Relaxed point defects in GeS2 (I-42d)

Each is one defect in a periodic cell, named by the atoms that it adds and removes. Nearby atoms may have rearranged, and its site needn't be the most stable one. Unless it was free, the lattice is the bulk crystal's, which may come from another functional.

Mn in place of one Ge atom (Ge15MnS32, charge +3, atomic moments summing to 1.8 μB), loosely relaxed in r2SCAN:
48
Lattice="-11.3593 0 0 0 -11.3593 0 -5.6797 -5.6797 9.0138" pbc="T T T"
Ge -5.696 -11.367 0.017
Ge -5.677 -5.678 0.002
S -1.311 -7.156 1.046
S -10.169 -10.075 1.096
S -4.374 -9.953 1.119
S -6.987 -7.096 1.128
S -4.387 -4.255 1.148
S -10.034 -4.215 1.069
S -7.02 -1.459 1.086
S -1.199 -1.299 1.103
Ge -5.664 -8.508 2.244
Ge -11.406 -8.477 2.294
Ge -11.297 -2.868 2.291
Ge -5.709 -2.843 2.269
S -9.882 -7.221 3.286
S -12.837 -4.121 3.277
S -9.932 -12.881 3.418
S -4.281 -12.863 3.357
S -12.733 -9.825 3.445
S -7.061 -9.827 3.39
S -4.223 -7.2 3.354
S -7.117 -4.147 3.411
Ge -2.861 -14.168 4.47
Ge -8.515 -8.535 4.491
Ge -2.857 -8.526 4.514
Ge -8.5 -14.185 4.551
S -4.158 -4.293 5.541
S -12.885 -12.818 5.629
S -4.159 -9.964 5.62
S -9.831 -9.942 5.61
S -7.218 -7.082 5.598
S -7.196 -12.779 5.68
S -12.911 -7.169 5.738
S -9.828 -4.207 5.721
Ge -14.187 -11.378 6.743
Ge -8.569 -5.725 6.726
Ge -14.172 -5.621 6.701
Ge -8.519 -11.337 6.772
S -12.757 -10.052 7.848
S -6.983 -15.834 7.926
S -12.836 -15.723 7.943
S -15.592 -12.665 7.91
S -9.925 -12.649 7.896
S -7.086 -10.024 7.889
S -15.759 -6.864 7.884
S -9.896 -6.996 7.955
Ge -5.672 -11.347 8.992
Mn -5.686 -5.683 9.009

Mn in place of one Ge atom (Ge15MnS32, charge +1, atomic moments summing to 2 μB), loosely relaxed in r2SCAN:
48
Lattice="-11.3593 0 0 0 -11.3593 0 -5.6797 -5.6797 9.0138" pbc="T T T"
Ge -5.687 -11.355 0.005
Ge -5.683 -5.677 0.001
S -10.157 -10.015 1.08
S -4.377 -9.945 1.122
S -6.98 -7.105 1.125
S -1.321 -7.129 1.084
S -10.041 -4.252 1.099
S -4.386 -4.262 1.134
S -6.997 -1.423 1.104
S -1.215 -1.366 1.078
Ge -5.673 -8.513 2.25
Ge -5.687 -2.831 2.241
Ge -11.409 -8.506 2.271
Ge -11.312 -2.857 2.269
S -4.247 -12.874 3.338
S -9.925 -7.235 3.322
S -12.798 -4.119 3.332
S -9.922 -12.895 3.398
S -12.773 -9.823 3.419
S -7.091 -9.828 3.367
S -4.245 -7.213 3.375
S -7.089 -4.129 3.395
Ge -8.496 -14.188 4.53
Ge -2.849 -14.174 4.482
Ge -8.52 -8.537 4.486
Ge -2.859 -8.521 4.523
S -12.897 -12.791 5.631
S -9.822 -9.944 5.619
S -4.157 -9.942 5.647
S -7.223 -7.103 5.604
S -4.154 -4.255 5.588
S -7.202 -12.787 5.674
S -12.915 -7.119 5.685
S -9.806 -4.239 5.68
Ge -8.536 -5.717 6.741
Ge -14.188 -5.626 6.726
Ge -14.196 -11.364 6.758
Ge -8.521 -11.348 6.767
S -7.03 -15.826 7.939
S -12.799 -15.718 7.909
S -15.611 -12.663 7.898
S -9.931 -12.65 7.893
S -12.773 -10.062 7.874
S -7.091 -10.046 7.892
S -9.918 -6.989 7.921
S -15.681 -6.885 7.916
Ge -5.681 -11.36 9.005
Mn -5.681 -5.691 9.01

Mn in place of one Ge atom (Ge15MnS32, charge -1, atomic moments summing to 3.7 μB), loosely relaxed in r2SCAN:
48
Lattice="-11.3593 0 0 0 -11.3593 0 -5.6797 -5.6797 9.0138" pbc="T T T"
Ge -5.677 -11.358 0.021
Ge -5.682 -5.679 0.006
S -10.032 -9.794 0.952
S -1.339 -1.552 0.972
S -6.984 -7.11 1.121
S -1.312 -7.064 1.13
S -10.071 -4.304 1.141
S -4.382 -4.266 1.137
S -4.388 -9.955 1.182
S -6.97 -1.418 1.164
Ge -11.314 -8.514 2.171
Ge -11.423 -2.846 2.181
Ge -5.687 -8.514 2.276
Ge -5.669 -2.839 2.28
S -9.958 -12.91 3.301
S -12.755 -9.806 3.319
S -4.231 -12.92 3.406
S -7.119 -9.786 3.415
S -9.974 -7.196 3.401
S -4.251 -7.211 3.379
S -12.755 -4.164 3.42
S -7.091 -4.139 3.395
Ge -14.147 -8.505 4.474
Ge -8.544 -8.471 4.528
Ge -14.188 -2.885 4.535
Ge -8.574 -2.848 4.472
S -12.894 -12.785 5.636
S -7.261 -12.804 5.609
S -9.836 -9.943 5.618
S -4.108 -9.915 5.6
S -12.863 -7.075 5.591
S -9.85 -4.287 5.586
S -7.249 -7.076 5.686
S -4.12 -4.291 5.691
Ge -8.531 -11.361 6.737
Ge -14.196 -11.348 6.738
Ge -14.179 -5.734 6.825
Ge -8.529 -5.613 6.826
S -15.623 -12.645 7.847
S -7.087 -10.067 7.833
S -12.725 -15.739 7.866
S -9.931 -12.654 7.9
S -12.776 -10.058 7.889
S -9.968 -6.97 7.879
S -7.22 -15.697 8.022
S -15.447 -7.013 8.06
Ge -5.687 -11.361 8.994
Mn -5.673 -5.688 8.994

Mn in place of one Ge atom (Ge15MnS32, charge -3, atomic moments summing to 3.8 μB), loosely relaxed in r2SCAN:
48
Lattice="-11.3593 0 0 0 -11.3593 0 -5.6797 -5.6797 9.0138" pbc="T T T"
Ge -5.615 -11.361 0.023
S -7.061 -7.039 1.049
S -9.948 -9.805 1.087
S -1.248 -7.095 1.102
S -4.405 -4.256 1.101
S -6.956 -1.439 1.126
S -4.379 -10.001 1.199
S -10.108 -4.278 1.153
S -1.417 -1.529 1.158
Ge -11.23 -8.517 2.201
Ge -11.484 -2.842 2.233
Ge -5.683 -2.85 2.266
Ge -5.725 -8.501 2.401
S -9.956 -12.916 3.297
S -12.708 -9.773 3.328
S -4.27 -12.958 3.448
S -4.025 -7.068 3.355
S -7.109 -4.13 3.402
S -7.293 -9.962 3.481
S -9.974 -7.173 3.48
S -12.753 -4.209 3.489
Ge -8.573 -8.547 4.533
Ge -14.065 -8.409 4.451
Ge -8.598 -2.849 4.488
Ge -14.2 -2.916 4.562
S -4.076 -9.884 5.487
S -9.892 -4.317 5.518
S -12.906 -12.782 5.625
S -7.298 -12.789 5.627
S -12.736 -7.077 5.635
S -7.258 -7.125 5.644
S -9.901 -9.906 5.742
S -4.093 -4.3 5.749
Ge -14.201 -11.291 6.678
Ge -8.571 -11.353 6.76
Ge -14.143 -5.805 6.822
Ge -8.508 -5.606 6.753
S -7.189 -15.659 7.808
S -15.623 -12.6 7.789
S -7.101 -10.058 7.834
S -12.771 -10.003 7.794
S -9.934 -6.973 7.828
S -12.74 -15.781 7.911
S -9.944 -12.647 7.945
S -15.482 -7.098 7.872
Ge -11.437 -11.345 9.004
Ge -5.682 -11.349 8.98
Mn -5.679 -5.69 9

Mn in place of one Ge atom (Ge15MnS32, charge -2, atomic moments summing to 4.5 μB), relaxed in r2SCAN:
48
Lattice="-11.3593 0 0 0 -11.3593 0 -5.6797 -5.6797 9.0138" pbc="T T T"
S -9.961 -9.834 1.144
S -6.981 -7.118 1.108
S -1.272 -7.087 1.146
S -4.388 -4.262 1.13
S -1.414 -1.523 1.141
S -6.973 -1.423 1.143
S -4.389 -9.958 1.169
S -10.105 -4.276 1.153
Ge -11.251 -8.52 2.22
Ge -11.48 -2.831 2.22
Ge -5.684 -8.522 2.272
Ge -5.68 -2.835 2.276
S -9.955 -12.913 3.297
S -12.757 -9.801 3.315
S -4.248 -12.932 3.418
S -7.113 -9.785 3.414
S -4.254 -7.217 3.374
S -7.099 -4.133 3.393
S -9.977 -7.151 3.477
S -12.738 -4.194 3.491
Ge -14.136 -8.51 4.467
Ge -8.534 -8.456 4.53
Ge -14.196 -2.902 4.542
Ge -8.592 -2.843 4.473
S -12.836 -7.061 5.516
S -9.883 -4.301 5.527
S -12.907 -12.782 5.635
S -7.266 -12.791 5.598
S -9.825 -9.94 5.619
S -4.106 -9.924 5.591
S -7.244 -7.09 5.697
S -4.12 -4.285 5.703
Ge -8.524 -11.355 6.74
Ge -14.205 -11.349 6.741
Ge -14.19 -5.788 6.788
Ge -8.507 -5.56 6.785
S -12.744 -15.769 7.849
S -7.175 -15.631 7.842
S -7.088 -10.06 7.845
S -9.925 -12.655 7.902
S -15.622 -12.648 7.86
S -12.782 -10.055 7.889
S -15.482 -7.081 7.887
S -9.936 -6.94 7.866
Ge -11.363 -11.358 9.012
Ge -5.687 -11.358 9.011
Ge -11.356 -5.683 9.008
Mn -5.677 -5.69 9.01

Mn in place of one Ge atom (Ge15MnS32, atomic moments summing to 2.9 μB), loosely relaxed in r2SCAN:
48
Lattice="-11.3593 0 0 0 -11.3593 0 -5.6797 -5.6797 9.0138" pbc="T T T"
Ge -5.681 -11.356 0.031
S -10.162 -9.987 1.057
S -6.981 -7.103 1.118
S -1.318 -7.083 1.12
S -10.053 -4.291 1.131
S -4.388 -4.267 1.127
S -6.982 -1.424 1.148
S -1.205 -1.388 1.061
S -4.381 -9.943 1.162
Ge -11.389 -8.525 2.226
Ge -11.333 -2.837 2.234
Ge -5.69 -8.514 2.265
Ge -5.671 -2.838 2.263
S -9.909 -12.885 3.347
S -9.947 -7.226 3.336
S -12.766 -4.141 3.35
S -4.235 -12.899 3.375
S -12.788 -9.827 3.37
S -7.111 -9.81 3.394
S -4.265 -7.213 3.386
S -7.078 -4.137 3.402
Ge -8.523 -14.193 4.499
Ge -8.534 -8.502 4.504
Ge -2.836 -8.518 4.501
Ge -14.187 -2.855 4.498
S -12.908 -12.793 5.646
S -9.817 -9.936 5.637
S -4.129 -9.941 5.636
S -12.873 -7.1 5.597
S -7.254 -7.064 5.639
S -9.853 -4.262 5.578
S -4.108 -4.296 5.634
S -7.232 -12.789 5.654
Ge -14.199 -11.364 6.773
Ge -8.521 -11.349 6.775
Ge -14.166 -5.715 6.779
Ge -8.555 -5.63 6.77
S -12.764 -15.743 7.896
S -15.625 -12.673 7.884
S -9.93 -12.661 7.897
S -12.778 -10.049 7.884
S -7.086 -10.036 7.876
S -9.938 -6.96 7.906
S -7.224 -15.687 7.983
S -15.475 -7.008 8.017
Mn -5.691 -5.682 8.856
Ge -11.365 -11.358 9.004
Ge -5.686 -11.36 8.998

Mn in place of one Ge atom (Ge15MnS32, charge +2, atomic moments summing to 1.2 μB), loosely relaxed in r2SCAN:
48
Lattice="-11.3593 0 0 0 -11.3593 0 -5.6797 -5.6797 9.0138" pbc="T T T"
Ge -5.693 -11.36 0.018
Mn -0.001 -0.004 -0.001
S -10.169 -10.069 1.101
S -4.368 -9.951 1.115
S -6.979 -7.113 1.119
S -1.306 -7.148 1.061
S -4.398 -4.263 1.134
S -10.039 -4.214 1.07
S -7.014 -1.428 1.099
S -1.195 -1.304 1.105
Ge -5.66 -8.506 2.24
Ge -5.706 -2.842 2.239
Ge -11.407 -8.475 2.307
Ge -11.301 -2.877 2.299
S -4.274 -12.871 3.338
S -9.882 -7.225 3.301
S -12.84 -4.127 3.283
S -9.952 -12.885 3.434
S -7.063 -9.826 3.376
S -4.22 -7.213 3.36
S -7.116 -4.132 3.395
S -12.731 -9.825 3.454
Ge -8.493 -14.177 4.541
Ge -2.866 -14.168 4.466
Ge -8.501 -8.544 4.489
Ge -2.868 -8.535 4.523
S -4.162 -4.287 5.549
S -12.901 -12.818 5.627
S -4.155 -9.971 5.631
S -9.816 -9.927 5.627
S -7.215 -7.071 5.589
S -7.199 -12.775 5.68
S -12.917 -7.159 5.723
S -9.818 -4.209 5.711
Ge -8.566 -5.726 6.722
Ge -14.167 -5.615 6.691
Ge -14.188 -11.379 6.757
Ge -8.522 -11.337 6.779
S -6.985 -15.837 7.931
S -12.83 -15.721 7.933
S -15.607 -12.674 7.902
S -9.924 -12.651 7.895
S -12.771 -10.068 7.862
S -7.085 -10.028 7.895
S -9.898 -6.992 7.95
S -15.75 -6.859 7.886
Ge -11.366 -11.361 9.01
Ge -5.669 -11.353 8.987
